Relaxed structures from a DFT study of P on O's site at the I1 stacking fault on (0001) in ZnO (P63mc)

They can include metastable forms and reference structures, such as a clean host or a free molecule. Learned potentials proposed many of the starting structures, and made any amorphous part.

A guest at one site (O107PZn108, charge -1), relaxed in r2SCAN:
216
Lattice="9.7068 -5.6042 0 0 11.2085 0 -1.6178 0.934 23.4646" pbc="T T T"
O 4.853 -2.801 1.959
O 8.088 -2.805 1.963
O 3.237 0 1.957
O 6.467 0.002 1.951
O 1.619 2.801 1.961
O 4.854 2.8 1.957
O 8.087 2.801 1.959
O 0.001 5.605 1.962
O 3.236 5.604 1.958
O 6.472 5.604 1.956
O 1.617 8.405 1.956
O -0.001 11.207 1.958
Zn 4.856 -0.935 2.59
Zn 8.084 -0.932 2.578
Zn -0.001 1.866 2.588
Zn 3.238 1.866 2.589
Zn 6.473 1.865 2.59
Zn 1.619 4.671 2.588
Zn 4.856 4.67 2.581
Zn 8.086 4.668 2.587
Zn 0 7.476 2.59
Zn 3.235 7.475 2.587
Zn 6.467 7.47 2.589
Zn 1.618 10.271 2.581
O 8.081 -0.93 4.547
O 4.86 4.673 4.548
O 1.618 10.266 4.548
O 4.861 -0.938 4.558
O -0.004 1.865 4.56
O 3.241 1.865 4.56
O 6.478 1.863 4.558
O 1.618 4.675 4.56
O 8.081 4.666 4.557
O 0 7.481 4.559
O 3.235 7.48 4.557
O 6.463 7.467 4.559
Zn 4.853 -2.803 5.209
Zn 8.078 -2.796 5.178
Zn 3.236 -0.013 5.181
Zn 6.471 0 5.21
Zn 1.618 2.802 5.18
Zn 4.865 2.808 5.181
Zn 8.089 2.802 5.209
Zn -0.011 5.61 5.178
Zn 3.247 5.611 5.179
Zn 6.472 5.604 5.209
Zn 1.618 8.406 5.209
Zn -0.001 11.195 5.179
O 8.067 -2.786 7.141
O 3.232 -0.027 7.142
O 1.618 2.801 7.15
O 4.875 2.818 7.143
O -0.025 5.614 7.141
O 3.26 5.614 7.142
O 0.003 11.181 7.142
O 4.853 -2.803 7.175
O 6.466 0.002 7.176
O 8.089 2.801 7.175
O 6.476 5.606 7.176
O 1.618 8.4 7.176
Zn -0.027 1.852 7.728
Zn 3.262 1.852 7.73
Zn 1.618 4.7 7.729
Zn 6.473 -3.734 7.822
Zn 4.85 -0.934 7.823
Zn 8.086 -0.933 7.825
Zn 6.469 1.87 7.823
Zn 4.856 4.671 7.826
Zn 8.092 4.67 7.822
Zn -0.002 7.468 7.822
Zn 3.237 7.468 7.822
Zn 1.617 10.27 7.826
O -0.06 1.833 9.674
O 3.295 1.833 9.675
O 1.618 4.739 9.674
O 6.471 -3.737 9.785
O 1.618 -0.934 9.794
O 4.853 -0.935 9.786
O 8.089 -0.935 9.794
O 6.471 1.867 9.786
O 4.853 4.669 9.794
O 8.089 4.67 9.786
O 0 7.472 9.786
O 3.236 7.472 9.786
Zn 1.617 2.802 10.188
Zn 4.853 -2.803 10.419
Zn 8.107 -2.809 10.442
Zn 0.004 0.019 10.443
Zn 3.231 0.019 10.443
Zn 6.468 0.001 10.433
Zn 4.835 2.796 10.443
Zn 8.089 2.802 10.419
Zn 0.015 5.591 10.442
Zn 3.221 5.591 10.443
Zn 6.475 5.606 10.433
Zn 1.618 8.402 10.433
O 4.853 -2.802 12.393
O 7.962 -2.786 12.416
O 3.283 -0.118 12.416
O 6.428 0.024 12.415
P 1.618 2.802 12.406
O 4.98 2.819 12.416
O 8.089 2.801 12.393
O 6.514 5.628 12.415
O -0.078 5.704 12.416
O 3.314 5.705 12.416
O 1.618 8.357 12.415
O -0.049 11.09 12.416
Zn 8.146 -4.638 13.039
Zn 4.796 0.967 13.04
Zn 1.618 6.472 13.039
Zn 6.398 -1.823 13.058
Zn 1.617 0.711 13.111
Zn 8.013 0.974 13.058
Zn -0.193 3.846 13.111
Zn 3.428 3.847 13.111
Zn 6.545 3.781 13.058
Zn 4.929 6.578 13.058
Zn 0.003 9.254 13.058
Zn 3.232 9.254 13.058
O 8.09 -4.67 15.033
O 6.45 -1.86 15.043
O 4.852 0.934 15.033
O 8.071 0.947 15.043
O 6.492 3.744 15.043
O 1.617 6.536 15.033
O 4.871 6.551 15.043
O -0.003 9.318 15.043
O 3.238 9.317 15.043
O 1.617 0.849 15.12
O -0.074 3.778 15.119
O 3.309 3.778 15.12
Zn 1.617 2.802 15.492
Zn 4.853 -2.803 15.677
Zn 8.055 -2.814 15.677
Zn 3.262 -0.024 15.676
Zn 6.466 0.003 15.659
Zn 4.887 2.79 15.676
Zn 8.089 2.801 15.677
Zn -0.007 5.638 15.677
Zn 3.242 5.639 15.676
Zn 6.476 5.607 15.658
Zn 1.617 8.399 15.659
Zn -0.027 11.184 15.677
O 6.472 -0.001 17.643
O 1.617 2.802 17.553
O 6.471 5.604 17.643
O 1.617 8.406 17.643
O 4.854 -2.803 17.655
O 8.073 -2.81 17.66
O 3.25 -0.01 17.66
O 4.869 2.794 17.66
O 8.089 2.801 17.655
O -0.002 5.621 17.66
O 3.237 5.621 17.66
O -0.015 11.198 17.66
Zn 1.617 0.953 18.201
Zn 0.016 3.726 18.202
Zn 3.219 3.726 18.201
Zn 6.469 -1.863 18.268
Zn 4.857 0.931 18.269
Zn 8.083 0.933 18.268
Zn 6.474 3.741 18.266
Zn 1.617 6.542 18.269
Zn 4.859 6.537 18.267
Zn 8.085 6.536 18.269
Zn 0.003 9.335 18.267
Zn 3.232 9.335 18.266
O 8.088 -4.671 20.248
O 6.47 -1.866 20.247
O 1.617 0.938 20.201
O 4.855 0.933 20.248
O 8.086 0.933 20.247
O 0.003 3.734 20.202
O 3.231 3.734 20.201
O 6.473 3.738 20.245
O 1.617 6.538 20.248
O 4.856 6.538 20.246
O 0.001 9.337 20.247
O 3.234 9.337 20.245
Zn 8.098 -2.796 20.843
Zn 0.01 0.005 20.841
Zn 3.225 0.004 20.839
Zn 1.617 2.802 20.83
Zn 4.844 2.808 20.839
Zn -0.001 5.592 20.843
Zn 3.236 5.592 20.841
Zn 4.853 -2.802 20.859
Zn 6.469 0 20.865
Zn 8.088 2.801 20.859
Zn 6.473 5.605 20.862
Zn 1.618 8.403 20.862
O 4.853 -2.802 22.835
O 8.092 -2.801 22.825
O 0.003 0.002 22.823
O 3.232 0.001 22.82
O 6.472 -0.001 22.84
O 1.617 2.802 22.813
O 4.85 2.804 22.82
O 8.088 2.801 22.835
O 0 5.6 22.824
O 3.235 5.6 22.823
O 6.472 5.603 22.837
O 1.618 8.405 22.837
Zn -1.615 0.935 23.447
Zn 1.619 0.937 23.447
Zn 4.848 0.936 23.442
Zn 0.003 3.734 23.45
Zn 3.233 3.733 23.447
Zn 1.618 6.534 23.447
Zn 4.85 6.537 23.448
Zn -0.001 9.343 23.448
Zn 3.236 -1.864 23.45
Zn 6.474 -1.872 23.453
Zn 6.467 3.733 23.45
Zn -1.614 6.537 23.453

A guest at one site (O107PZn108, charge -1), relaxed in r2SCAN:
216
Lattice="9.7068 -5.6042 0 0 11.2085 0 -1.6178 0.934 23.4646" pbc="T T T"
O 3.236 -0.008 1.949
O 6.476 -0.003 1.94
O 1.611 2.806 1.949
O 4.86 2.805 1.949
O 3.235 5.611 1.941
O -0.007 11.205 1.941
O 8.079 -2.796 1.953
O 8.097 2.808 1.952
O -0.011 5.609 1.953
O 6.481 5.609 1.953
O 1.618 8.395 1.953
O 4.852 8.396 1.952
Zn 6.47 -3.736 2.605
Zn 4.864 -0.942 2.572
Zn 8.086 -0.933 2.606
Zn -0.013 1.862 2.571
Zn 3.235 1.868 2.56
Zn 6.483 1.862 2.572
Zn 1.616 4.683 2.571
Zn 4.854 4.683 2.571
Zn 8.091 4.671 2.606
Zn -0.001 7.472 2.605
Zn 3.235 7.47 2.606
Zn 1.607 10.267 2.571
O 4.877 -0.947 4.534
O -0.024 1.854 4.533
O 3.235 1.868 4.527
O 6.494 1.854 4.534
O 1.618 4.697 4.533
O 4.852 4.697 4.533
O 1.593 10.261 4.533
O 6.47 -3.736 4.571
O 8.087 -0.933 4.573
O 8.09 4.671 4.573
O -0.001 7.472 4.571
O 3.235 7.471 4.573
Zn 3.235 -0.026 5.114
Zn 1.595 2.815 5.113
Zn 4.875 2.815 5.114
Zn 4.853 -2.8 5.216
Zn 8.09 -2.803 5.215
Zn 0.005 0.003 5.222
Zn 6.465 0.003 5.223
Zn 8.087 2.801 5.216
Zn 0.001 5.603 5.215
Zn 3.235 5.598 5.222
Zn 6.469 5.603 5.215
Zn 1.617 8.408 5.215
O 3.235 -0.059 7.055
O 1.566 2.831 7.055
O 4.904 2.832 7.055
O 8.084 -2.793 7.18
O 0.024 0.014 7.192
O 6.445 0.014 7.193
O 8.092 2.811 7.18
O -0.011 5.603 7.18
O 3.235 5.575 7.192
O 6.48 5.603 7.18
O 1.623 8.398 7.18
O 4.847 8.398 7.18
Zn 3.235 1.868 7.602
Zn 6.47 -3.736 7.812
Zn 1.652 -0.928 7.834
Zn 4.817 -0.928 7.835
Zn 8.069 -0.923 7.818
Zn 0.022 1.895 7.834
Zn 6.448 1.895 7.835
Zn 1.605 4.637 7.834
Zn 4.865 4.637 7.834
Zn 8.107 4.681 7.817
Zn 3.235 7.45 7.817
Zn -0.001 7.472 7.812
O 6.47 -3.736 9.782
O 4.883 -1.058 9.804
O 8.031 -0.901 9.793
O -0.124 1.903 9.804
P 3.236 1.868 9.822
O 6.594 1.903 9.804
O 8.146 4.703 9.793
O 1.525 4.758 9.804
O 4.946 4.759 9.804
O 3.235 7.406 9.793
O 0 7.472 9.782
O 1.586 10.149 9.804
Zn 8.012 -2.745 10.441
Zn 0.073 0.042 10.404
Zn 6.397 0.042 10.404
Zn 8.165 2.859 10.442
Zn 3.235 5.519 10.404
Zn -0.088 5.641 10.441
Zn 6.558 5.642 10.441
Zn 1.628 8.311 10.441
Zn 4.842 8.312 10.441
Zn 3.234 -0.22 10.535
Zn 1.427 2.911 10.534
Zn 5.043 2.912 10.534
O 8.053 -2.776 12.431
O 0.023 0.013 12.406
O 6.448 0.013 12.406
O 8.125 2.828 12.432
O -0.041 5.622 12.431
O 3.235 5.577 12.406
O 6.512 5.622 12.431
O 1.622 8.361 12.431
O 4.848 8.361 12.432
O 3.235 -0.096 12.546
O 1.535 2.849 12.546
O 4.936 2.85 12.546
Zn 8.127 -4.643 13.036
Zn 6.428 -1.849 13.036
Zn 1.644 0.949 13.026
Zn 4.827 0.949 13.025
Zn 8.051 0.961 13.036
Zn 3.235 3.705 13.025
Zn 1.613 6.491 13.036
Zn 4.858 6.491 13.036
Zn 0.043 9.359 13.036
Zn -0.076 3.78 13.106
Zn 6.547 3.78 13.106
Zn 3.235 9.252 13.106
O 8.098 -4.662 15.025
O 6.459 -1.865 15.024
O 1.618 0.935 15.029
O 4.852 0.934 15.029
O 8.08 0.942 15.024
O 3.235 3.735 15.029
O 1.614 6.525 15.025
O 4.856 6.525 15.024
O 0.012 9.344 15.024
O -0.027 3.751 15.08
O 6.497 3.751 15.079
O 3.235 9.309 15.08
Zn 0.007 0.004 15.641
Zn 3.235 -0.007 15.624
Zn 6.463 0.004 15.641
Zn 1.612 2.805 15.625
Zn 4.858 2.805 15.623
Zn 3.235 5.595 15.641
Zn 8.067 -2.802 15.658
Zn 8.11 2.803 15.656
Zn -0.012 5.622 15.658
Zn 6.483 5.622 15.658
Zn 1.607 8.387 15.658
Zn 4.863 8.387 15.656
O 8.083 -2.803 17.637
O -0.001 0 17.625
O 3.235 -0.002 17.616
O 6.471 0 17.624
O 1.616 2.803 17.618
O 4.854 2.803 17.616
O 8.096 2.801 17.635
O -0.003 5.61 17.637
O 3.235 5.604 17.625
O 6.474 5.611 17.637
O 1.613 8.4 17.637
O 4.857 8.4 17.635
Zn 3.236 -1.867 18.233
Zn 1.621 0.936 18.233
Zn 4.849 0.936 18.231
Zn 0.001 3.735 18.237
Zn 3.235 3.732 18.233
Zn 6.47 3.735 18.232
Zn 8.094 -4.67 18.252
Zn 6.468 -1.864 18.25
Zn 8.084 0.934 18.25
Zn 1.62 6.533 18.252
Zn 4.851 6.534 18.25
Zn 0.002 9.344 18.25
O 8.091 -4.67 20.228
O 3.236 -1.868 20.214
O 6.469 -1.868 20.226
O 1.618 0.934 20.215
O 4.852 0.935 20.213
O 8.087 0.935 20.225
O 0 3.736 20.219
O 3.235 3.735 20.215
O 6.471 3.735 20.214
O 1.618 6.536 20.228
O 4.852 6.537 20.225
O 0 9.342 20.226
Zn 8.088 -2.8 20.844
Zn 0.004 0.001 20.846
Zn 3.236 -0.001 20.837
Zn 6.467 0.002 20.841
Zn 1.618 2.802 20.839
Zn 4.854 2.802 20.837
Zn 8.087 2.804 20.843
Zn -0.003 5.603 20.844
Zn 3.236 5.6 20.846
Zn 6.471 5.601 20.84
Zn 1.62 8.408 20.84
Zn 4.85 8.406 20.843
O 4.852 -2.802 22.816
O 8.086 -2.801 22.819
O 3.236 -0.003 22.813
O 6.472 -0.001 22.813
O 1.618 2.802 22.817
O 4.856 2.803 22.813
O 8.088 2.803 22.816
O -0.003 5.606 22.819
O 3.238 5.605 22.819
O 6.469 5.602 22.812
O 1.618 8.409 22.812
O 0 11.206 22.819
Zn 6.467 -1.865 23.448
Zn 1.619 0.931 23.442
Zn 4.855 0.933 23.437
Zn 8.084 0.936 23.448
Zn -0.002 3.737 23.443
Zn 3.239 3.736 23.442
Zn 6.473 3.738 23.449
Zn 1.617 6.542 23.438
Zn 4.857 6.54 23.448
Zn 8.085 6.536 23.438
Zn 0 9.335 23.448
Zn 3.235 9.337 23.449

A guest at one site (O107PZn108, charge -1), relaxed in r2SCAN:
216
Lattice="9.7068 -5.6042 0 0 11.2085 0 -1.6178 0.934 23.4646" pbc="T T T"
Zn 8.091 -2.803 0.005
Zn 8.088 2.801 0.005
Zn 0.001 5.604 0
Zn 3.236 5.606 0.005
Zn 6.472 5.604 0
O 4.854 -2.799 1.962
O 8.089 -2.802 1.98
O 3.237 -0.001 1.955
O 6.469 -0.003 1.962
O 1.621 2.801 1.967
O 4.851 2.8 1.962
O 8.089 2.802 1.979
O 0.001 5.604 1.976
O 3.236 5.604 1.979
O 6.472 5.603 1.976
O 1.618 8.409 1.962
O 0.002 11.206 1.967
Zn 1.622 -0.934 2.587
Zn 4.853 -0.934 2.589
Zn 8.086 -0.931 2.591
Zn 0.003 1.866 2.588
Zn 3.238 1.864 2.587
Zn 6.468 1.865 2.585
Zn 1.618 4.668 2.596
Zn 4.854 4.666 2.591
Zn 8.09 4.671 2.596
Zn 0.004 7.474 2.591
Zn 3.237 7.476 2.585
Zn 6.467 7.473 2.591
O 4.858 -0.937 4.564
O 8.089 -0.933 4.563
O -0.001 1.869 4.564
O 3.239 1.868 4.562
O 6.47 1.866 4.559
O 1.618 4.675 4.57
O 4.853 4.669 4.563
O 8.085 4.667 4.57
O 0.001 7.473 4.563
O 3.237 7.474 4.559
O 6.47 7.471 4.563
O 1.62 10.272 4.562
Zn 8.084 -2.8 5.191
Zn 3.239 -0.002 5.185
Zn 6.475 0.002 5.197
Zn 1.619 2.804 5.184
Zn 4.859 2.804 5.194
Zn 8.087 2.796 5.195
Zn -0.004 5.607 5.197
Zn 3.24 5.609 5.195
Zn 6.466 5.606 5.197
Zn 1.619 8.4 5.194
Zn 4.853 8.402 5.197
Zn -0.001 11.206 5.184
O 8.077 -2.795 7.161
O 3.242 -0.004 7.155
O 6.481 0.005 7.165
O 1.618 2.809 7.155
O 4.866 2.808 7.162
O 8.088 2.79 7.164
O -0.01 5.61 7.166
O 3.246 5.611 7.164
O 6.461 5.609 7.166
O 1.618 8.392 7.162
O 4.854 8.395 7.165
O -0.006 11.204 7.155
Zn 6.472 -3.737 7.821
Zn 4.868 -0.943 7.779
Zn 8.09 -0.935 7.821
Zn -0.008 1.872 7.769
Zn 3.243 1.872 7.77
Zn 6.471 1.867 7.822
Zn 1.618 4.686 7.777
Zn 4.852 4.67 7.821
Zn 8.075 4.661 7.777
Zn -0.001 7.473 7.821
Zn 3.236 7.473 7.822
Zn 1.618 10.265 7.77
O 4.889 -0.955 9.738
O -0.007 1.872 9.731
O 3.243 1.872 9.732
O 8.053 4.649 9.737
O 1.618 4.711 9.737
O 1.618 10.266 9.732
O 8.1 -0.939 9.789
O 6.462 1.861 9.79
O 4.843 4.665 9.789
O -0.001 7.484 9.789
O 3.237 7.484 9.79
O 6.481 7.466 9.789
Zn 3.26 -0.014 10.32
Zn 1.618 2.83 10.319
Zn -0.024 11.194 10.319
Zn 4.863 -2.801 10.433
Zn 8.103 -2.81 10.441
Zn 6.475 -0.009 10.433
Zn 4.84 2.794 10.441
Zn 8.08 2.803 10.433
Zn 0.006 5.611 10.432
Zn 3.23 5.611 10.433
Zn 6.468 5.595 10.432
Zn 1.618 8.422 10.441
O 3.288 -0.031 12.265
O 1.618 2.862 12.264
O -0.052 11.178 12.264
O 4.868 -2.8 12.402
O 8.115 -2.817 12.415
O 6.477 -0.014 12.402
O 4.828 2.787 12.415
O 8.075 2.804 12.402
O 0.01 5.615 12.401
O 3.226 5.615 12.402
O 6.466 5.59 12.401
O 1.618 8.436 12.415
Zn 1.618 0.934 12.804
Zn 6.494 -1.882 13.048
Zn 8.089 0.934 13.031
Zn 6.449 3.723 13.048
Zn 4.854 6.538 13.031
Zn 1.618 6.564 13.048
Zn 3.249 -1.835 13.052
Zn 4.831 0.905 13.052
Zn 0.036 3.73 13.051
Zn 3.2 3.73 13.051
Zn 8.112 6.51 13.051
Zn -0.013 9.374 13.051
O 6.524 -1.899 15.025
P 1.618 0.934 15.021
O 4.978 0.904 15.021
O 8.09 0.933 15.001
O 6.42 3.706 15.025
O -0.035 3.857 15.021
O 3.272 3.858 15.021
O 4.854 6.538 15.001
O 7.966 6.508 15.021
O 1.618 6.598 15.025
O -0.087 9.248 15.021
O 3.323 9.249 15.022
Zn 8.161 -2.844 15.633
Zn 4.783 2.761 15.633
Zn 1.618 8.488 15.633
Zn 4.934 -2.842 15.663
Zn 3.426 -0.109 15.738
Zn 6.546 -0.05 15.664
Zn 8.01 2.762 15.663
Zn 1.619 3.02 15.737
Zn 6.397 5.555 15.663
Zn 0.006 5.692 15.663
Zn 3.231 5.693 15.663
Zn -0.189 11.099 15.737
O 8.095 -2.805 17.631
O 6.493 -0.01 17.649
O 4.85 2.799 17.631
O 8.071 2.788 17.648
O -0.001 5.626 17.648
O 3.239 5.627 17.648
O 6.452 5.594 17.648
O 1.619 8.411 17.631
O 4.873 8.393 17.648
O 3.309 -0.042 17.74
O 1.619 2.885 17.739
O -0.072 11.166 17.74
Zn 1.618 0.934 18.114
Zn 6.482 -1.874 18.26
Zn 4.892 0.947 18.284
Zn 8.09 0.934 18.281
Zn 6.463 3.731 18.26
Zn -0.029 3.761 18.285
Zn 3.267 3.761 18.285
Zn 1.619 6.548 18.26
Zn 4.854 6.538 18.281
Zn 8.053 6.551 18.285
Zn -0.006 9.301 18.285
Zn 3.243 9.301 18.284
O 6.473 -1.869 20.246
O 1.618 0.934 20.169
O 6.471 3.736 20.245
O 1.618 6.538 20.245
O 4.871 0.941 20.267
O 8.09 0.933 20.26
O -0.014 3.746 20.268
O 3.251 3.746 20.268
O 4.854 6.538 20.26
O 8.073 6.546 20.268
O -0.001 9.322 20.267
O 3.238 9.321 20.267
Zn 0.015 0.008 20.81
Zn 3.222 0.008 20.808
Zn 1.618 2.785 20.81
Zn 4.862 -2.803 20.872
Zn 8.086 -2.8 20.878
Zn 6.476 -0.007 20.872
Zn 4.859 2.804 20.876
Zn 8.082 2.802 20.872
Zn 0.005 5.61 20.872
Zn 3.232 5.61 20.872
Zn 6.469 5.597 20.872
Zn 1.619 8.401 20.876
O 0.003 0.002 22.81
O 3.233 0.002 22.807
O 1.618 2.798 22.81
O 4.858 -2.803 22.851
O 8.089 -2.802 22.856
O 6.474 -0.004 22.851
O 4.855 2.802 22.854
O 8.086 2.801 22.851
O 0.002 5.607 22.851
O 3.235 5.607 22.851
O 6.47 5.601 22.851
O 1.619 8.405 22.854
Zn 3.238 -1.857 23.445
Zn 1.619 0.933 23.436
Zn 4.845 0.927 23.445
Zn 0.011 3.732 23.45
Zn 3.226 3.731 23.446
Zn -0.001 9.351 23.446
Zn -1.609 12.135 23.45

A guest at one site (O107PZn108, charge -1), relaxed in r2SCAN:
216
Lattice="9.7068 -5.6042 0 0 11.2085 0 -1.6178 0.934 23.4646" pbc="T T T"
Zn 4.855 -2.801 0
Zn 6.475 0 0.001
Zn 8.091 2.804 0
Zn 6.472 5.604 0
Zn 1.62 8.409 0
O 8.065 -2.786 1.925
O 3.237 -0.029 1.926
O 1.62 2.803 1.921
O 4.88 2.819 1.926
O -0.025 5.62 1.925
O 3.263 5.62 1.926
O 0.002 11.179 1.925
O 4.855 -2.801 1.966
O 6.472 0.001 1.967
O 8.09 2.803 1.966
O 6.473 5.605 1.966
O 1.619 8.407 1.966
Zn -0.024 1.855 2.5
Zn 3.262 1.855 2.501
Zn 1.619 4.701 2.5
Zn 6.474 -3.734 2.611
Zn 1.619 -0.929 2.616
Zn 4.854 -0.932 2.612
Zn 8.094 -0.935 2.616
Zn 6.472 1.87 2.612
Zn 4.852 4.67 2.616
Zn 8.092 4.672 2.612
Zn 0.002 7.472 2.611
Zn 3.237 7.472 2.612
O -0.055 1.837 4.44
O 3.292 1.837 4.442
O 1.618 4.735 4.441
O 1.618 -0.908 4.585
O 4.865 -0.932 4.577
O 8.111 -0.946 4.585
O 6.476 1.859 4.577
O 4.832 4.658 4.585
O 8.079 4.672 4.577
O 0.007 7.481 4.576
O 3.229 7.482 4.576
O 6.468 7.463 4.576
Zn 1.618 2.803 4.966
Zn 4.854 -2.801 5.207
Zn 8.113 -2.826 5.226
Zn -0.009 0.034 5.226
Zn 3.246 0.033 5.226
Zn 6.49 -0.01 5.22
Zn 4.831 2.778 5.226
Zn 8.09 2.803 5.207
Zn 0.034 5.597 5.226
Zn 3.203 5.597 5.226
Zn 6.454 5.595 5.22
Zn 1.618 8.428 5.219
O 4.852 -2.802 7.176
O 7.964 -2.83 7.195
O 3.32 -0.093 7.195
O 6.521 -0.03 7.197
P 1.615 2.801 7.184
O 4.976 2.774 7.195
O 8.088 2.801 7.177
O 6.419 5.575 7.197
O -0.038 5.724 7.195
O 3.272 5.725 7.195
O 1.617 8.465 7.197
O -0.087 11.115 7.195
Zn 4.931 -0.973 7.837
Zn 8.157 -0.974 7.809
Zn 1.617 -0.855 7.809
Zn 6.544 1.819 7.838
Zn 4.783 4.63 7.809
Zn 8.009 4.63 7.838
Zn 6.396 7.423 7.838
Zn 0.005 7.56 7.838
Zn 3.229 7.56 7.838
Zn -0.189 1.759 7.907
Zn 3.421 1.761 7.906
Zn 1.617 4.885 7.906
O 1.616 -0.928 9.807
O 4.871 -0.948 9.822
O 8.094 -0.939 9.807
O 6.49 1.857 9.822
O 4.846 4.666 9.807
O 8.068 4.656 9.823
O -0.004 7.494 9.822
O 3.236 7.494 9.823
O 6.449 7.462 9.823
O -0.073 1.826 9.906
O 3.305 1.826 9.905
O 1.616 4.751 9.905
Zn 1.616 2.801 10.29
Zn 6.48 -0.007 10.435
Zn 6.459 5.597 10.435
Zn 1.616 8.417 10.435
Zn 8.053 -2.793 10.46
Zn 3.242 -0.036 10.459
Zn 4.886 2.811 10.459
Zn 8.087 2.801 10.458
Zn -0.028 5.628 10.46
Zn 3.26 5.628 10.459
Zn 4.852 8.405 10.458
Zn -0.01 11.172 10.459
O 8.072 -2.794 12.448
O 3.233 -0.019 12.448
O 6.464 0.002 12.425
O 1.616 2.801 12.355
O 4.867 2.81 12.448
O 8.087 2.8 12.442
O -0.018 5.611 12.448
O 3.25 5.611 12.448
O 6.475 5.606 12.425
O 1.616 8.398 12.425
O 4.852 8.405 12.442
O -0.002 11.189 12.448
Zn 8.095 -4.667 13.037
Zn 4.844 0.937 13.036
Zn 1.615 0.954 13.009
Zn 0.016 3.724 13.01
Zn 3.215 3.724 13.009
Zn 1.616 6.528 13.037
Zn 6.462 -1.858 13.058
Zn 8.074 0.933 13.058
Zn 6.477 3.746 13.056
Zn 4.865 6.538 13.058
Zn 0.004 9.327 13.058
Zn 3.227 9.327 13.056
O 8.09 -4.669 15.022
O 6.468 -1.865 15.036
O 1.616 0.938 15.001
O 4.851 0.934 15.021
O 8.083 0.933 15.036
O 0.003 3.733 15.003
O 3.23 3.733 15.001
O 6.474 3.739 15.034
O 1.616 6.534 15.021
O 4.857 6.538 15.036
O 0.001 9.335 15.036
O 3.232 9.334 15.034
Zn 8.094 -2.799 15.631
Zn 0.005 0.003 15.629
Zn 3.228 0.002 15.627
Zn 6.463 0.003 15.649
Zn 1.617 2.801 15.631
Zn 4.846 2.805 15.626
Zn 8.088 2.801 15.648
Zn -0.001 5.596 15.631
Zn 3.234 5.596 15.629
Zn 6.478 5.607 15.647
Zn 1.617 8.397 15.647
Zn 4.852 8.406 15.648
O 4.854 -2.801 17.623
O 8.092 -2.801 17.612
O 0.003 0.002 17.61
O 3.234 0.001 17.607
O 6.471 0.001 17.625
O 1.618 2.802 17.61
O 4.852 2.804 17.607
O 8.089 2.802 17.623
O 0.001 5.602 17.613
O 3.235 5.602 17.61
O 6.474 5.605 17.622
O 1.619 8.404 17.622
Zn 8.093 -4.669 18.237
Zn 3.236 -1.864 18.237
Zn 6.474 -1.87 18.239
Zn 1.62 0.934 18.235
Zn 4.849 0.937 18.231
Zn 8.092 0.933 18.239
Zn 0.002 3.735 18.238
Zn 3.236 3.735 18.235
Zn 6.468 3.735 18.237
Zn 1.619 6.535 18.237
Zn 4.852 6.537 18.234
Zn 0.001 9.343 18.234
O 8.089 -4.671 20.211
O 3.237 -1.866 20.209
O 6.471 -1.869 20.213
O 1.622 0.933 20.209
O 4.851 0.937 20.204
O 8.091 0.937 20.213
O 0.002 3.736 20.214
O 3.24 3.735 20.209
O 6.471 3.736 20.21
O 1.62 6.541 20.211
O 4.856 6.539 20.206
O 0.002 9.339 20.206
Zn 8.088 -2.803 20.838
Zn 3.241 -0.001 20.843
Zn 6.468 0.003 20.83
Zn 1.623 2.801 20.837
Zn 4.858 2.8 20.843
Zn 8.091 2.808 20.841
Zn 0.002 5.608 20.838
Zn 3.241 5.606 20.832
Zn 6.469 5.603 20.841
Zn 1.619 8.411 20.841
Zn 4.85 8.404 20.841
Zn 0.002 11.205 20.832
O 8.084 -2.805 22.809
O 3.248 -0.004 22.811
O 6.466 0.005 22.797
O 1.628 2.799 22.808
O 4.865 2.797 22.811
O 8.092 2.815 22.81
O 0.002 5.614 22.809
O 3.244 5.609 22.799
O 6.463 5.6 22.809
O 1.619 8.419 22.81
O 4.845 8.401 22.81
O 0.002 11.202 22.798
Zn 6.46 -1.861 23.427
Zn 1.621 0.921 23.429
Zn 8.079 0.944 23.428
Zn 0.003 3.737 23.418
Zn 3.251 3.743 23.429
Zn 1.632 6.548 23.429
Zn 8.09 6.525 23.428
